Relaxed crystal structures

Cu2TcBr6 (R-3), relaxed in r2SCAN+rVV10:
{"group": "R-3", "cell": {"a": 6.541, "c": 18.287}, "sites": [["Cu", "6c", 0, 0, 0.26], ["Tc", "3a", 0, 0, 0], ["Br", "18f", 0.0191, 0.3221, 0.0812]]}

Tl2TcF6 (P-3m1), relaxed in r2SCAN+rVV10:
{"group": "P-3m1", "cell": {"a": 5.938, "c": 4.686}, "sites": [["Tl", "2d", "1/3", "2/3", 0.7], ["Tc", "1a", 0, 0, 0], ["F", "6i", 0.1579, -0.1579, 0.228]]}

K2TcCl6 (P-3m1), relaxed in r2SCAN+rVV10:
{"group": "P-3m1", "cell": {"a": 6.794, "c": 5.709}, "sites": [["K", "2d", "1/3", "2/3", 0.7632], ["Tc", "1a", 0, 0, 0], ["Cl", "6i", 0.1649, -0.1649, 0.2345]]}

Cs2TcI6 (P-3m1), relaxed in r2SCAN+rVV10:
{"group": "P-3m1", "cell": {"a": 7.974, "c": 6.722}, "sites": [["Cs", "2d", "1/3", "2/3", 0.757], ["Tc", "1a", 0, 0, 0], ["I", "6i", 0.1627, -0.1627, 0.2337]]}

Na2TcI6 (R-3), relaxed in r2SCAN+rVV10:
{"group": "R-3", "cell": {"a": 7.551, "c": 19.547}, "sites": [["Na", "6c", 0, 0, 0.2014], ["Tc", "3a", 0, 0, 0], ["I", "18f", 0.2665, -0.0562, 0.0802]]}

Li2TcI6 (C2/m), relaxed in r2SCAN+rVV10:
{"group": "C2/m", "cell": {"a": 7.185, "b": 12.451, "c": 7.013, "beta": 108.48}, "sites": [["Li", "4h", 0, 0.1419, 0.5], ["Tc", "2a", 0, 0, 0], ["I", "8j", 0.226, 0.1563, 0.2418], ["I", "4i", 0.2502, 0, 0.7744]]}

Li2TcI6 (C2/m), relaxed in optB88-vdW:
{"group": "C2/m", "cell": {"a": 7.162, "b": 12.461, "c": 7.024, "beta": 108.36}, "sites": [["Li", "4h", 0, 0.1432, 0.5], ["Tc", "2a", 0, 0, 0], ["I", "8j", 0.2283, 0.157, 0.2413], ["I", "4i", 0.2521, 0, 0.7729]]}

Na2TcI6 (C2/m), relaxed in r2SCAN+rVV10:
{"group": "C2/m", "cell": {"a": 7.299, "b": 12.809, "c": 7.418, "beta": 110.1}, "sites": [["Na", "4h", 0, 0.1671, 0.5], ["Tc", "2a", 0, 0, 0], ["I", "8j", 0.2355, 0.1513, 0.2262], ["I", "4i", 0.241, 0, 0.7852]]}
